Relaxed surfaces of AuPt7Ni24BGe30Si (P1)

Miller indices refer to the conventional cell with roughly a = 10.8 Å, b = 7.0 Å, c = 11.9 Å, alpha = 90.1°, beta = 89.8°, gamma = 90.1°. A slab's termination, or an adsorbate's site, needn't be the most stable one. Unless it was free, the lattice is the bulk crystal's, which may come from another functional.

A (001) slab (1 Au, 1 B, 30 Ge, 24 Ni, 7 Pt and 1 Si atoms), relaxed in r2SCAN with the first 24 atoms held:
64
Lattice="6.9846 0 0 -0.0262 10.8237 0 0 0 25.2" pbc="T T F"
Pt 6.964 8.131 10.645
Ni 3.514 2.7 10.729
Ni -0.004 2.66 10.777
Ni 3.438 7.961 10.753
Ni 3.525 5.266 11.386
Ni 6.94 5.295 11.428
Ni 3.461 10.783 11.445
Au 0.034 0.004 11.48
Ge 1.742 3.715 12.05
Ge 5.091 9.023 12.026
Ge 5.237 3.675 12.079
Ge 1.836 9.054 12.157
Ge 3.444 1.684 13.038
Ge 3.414 6.911 13.042
Ge 0.052 6.937 13.06
Ge 0.003 1.822 13.186
Ni 5.228 5.318 13.723
Ni 1.719 0.005 13.754
Pt 5.232 0.002 13.762
Ni 1.721 5.325 13.757
Ni 1.791 2.713 14.403
Ni 5.153 2.723 14.421
Ni 1.713 8.029 14.389
Pt 5.242 7.997 14.397
Ge 6.963 6.386 7.102
Ge 3.607 1.055 7.302
Ge 3.589 7.152 7.318
Ge 0.004 1.916 7.521
Ni 2.005 5.353 7.97
Ni 5.017 5.406 7.973
Pt 1.368 10.763 8.092
Ni 5.634 10.754 8.163
Pt 1.477 7.966 8.273
Ni 2.131 2.653 8.41
Ni 5.514 8.009 8.389
Ni 4.949 2.659 8.46
B 6.925 9.381 8.806
Ge 0.021 4.227 8.938
Ge 3.616 9.604 8.965
Si 3.519 4.299 9.178
Ge 5.126 1.065 10.121
Ge 1.736 6.273 10.142
Ge 5.212 6.364 10.1
Ge 1.861 1.149 10.177
Ge 3.478 4.326 15.008
Ge 6.958 4.253 15
Ge 0.076 9.693 15.102
Ge 3.354 9.667 15.055
Ge 5.25 0.947 16.213
Ge 5.254 6.229 16.218
Ge 1.602 1.45 16.287
Ge 1.642 6.791 16.352
Ni 3.713 2.723 16.716
Ni 6.619 2.745 16.784
Ni 6.668 8.117 16.815
Pt 3.778 8.032 16.984
Ni 0.205 5.205 17.161
Ni 3.176 5.239 17.152
Ni 0.216 10.667 17.201
Pt 3.132 10.751 17.275
Ge 1.711 3.547 17.876
Ge 5.151 4.166 17.972
Ge 1.591 8.913 18.128
Ge 5.286 9.649 18.149

A (100) slab (1 Au, 1 B, 30 Ge, 24 Ni, 7 Pt and 1 Si atoms), relaxed in r2SCAN with the first 32 atoms held:
64
Lattice="6.9846 0 0 0.0368 11.849 0 0 0 26.0467" pbc="T T F"
Ni 3.514 1.902 10.915
Ni 6.98 1.854 10.874
Ni 7.005 7.712 10.862
Ni 3.497 7.782 10.864
Ni 1.828 10.077 10.913
Ni 5.19 10.059 10.922
Ni 1.793 4.113 10.971
Ni 5.19 4.126 10.958
Ge 5.237 0.548 11.885
Ge 1.742 0.577 11.924
Ge 1.776 6.435 11.873
Ge 5.222 6.46 11.904
Si 3.5 3.494 12.539
Ge 6.983 3.505 12.511
Ge 3.507 9.411 12.527
Ge 7.001 9.434 12.459
Ni 3.525 1.234 13.478
Ni 6.94 1.192 13.507
Ni 1.804 4.783 13.515
Ni 5.208 4.763 13.524
Ni 0.042 7.107 13.454
Ni 3.464 7.085 13.483
Ni 1.757 10.712 13.527
Ni 5.265 10.746 13.521
Ge 1.753 2.462 14.421
Ge 5.274 8.384 14.406
Ge 5.207 2.531 14.539
Ge 1.714 8.439 14.509
Ge 3.577 5.4 15.133
Ge 6.93 5.503 15.108
Ge 0.089 11.402 15.142
Ge 3.451 11.42 15.116
Ge 0.152 9.315 7.131
Ge 3.379 9.635 7.213
Au 0.106 1.216 8.158
Pt 3.461 7.279 8.227
Pt 5.376 10.783 8.168
Ni 1.637 10.801 8.318
Ni 3.504 1.244 8.365
Ni 0.061 7.228 8.352
Ge 5.159 2.61 9.181
Ge 1.906 2.672 9.161
Ge 5.319 8.425 9.221
Ge 1.687 8.535 9.222
Ge 3.499 5.338 9.735
Ge 6.985 5.384 9.797
Ge 3.486 11.404 9.826
Ge 7.016 11.365 10.033
Pt 1.772 4.133 16.131
Ni 6.927 7.754 16.082
Ni 1.784 10.122 16.092
Ni 5.273 4.133 16.175
Pt 3.509 7.733 16.246
Pt 5.264 10.081 16.171
Ni 3.471 1.922 16.256
Pt 6.937 1.922 16.374
Ge 1.812 0.4 17.211
Ge 5.086 0.463 17.255
Ge 5.377 6.474 17.298
Ge 1.56 6.624 17.313
B 6.876 3.669 17.507
Ge 3.493 3.61 17.992
Ni 5.578 4.592 18.583
Pt 1.156 4.667 18.735
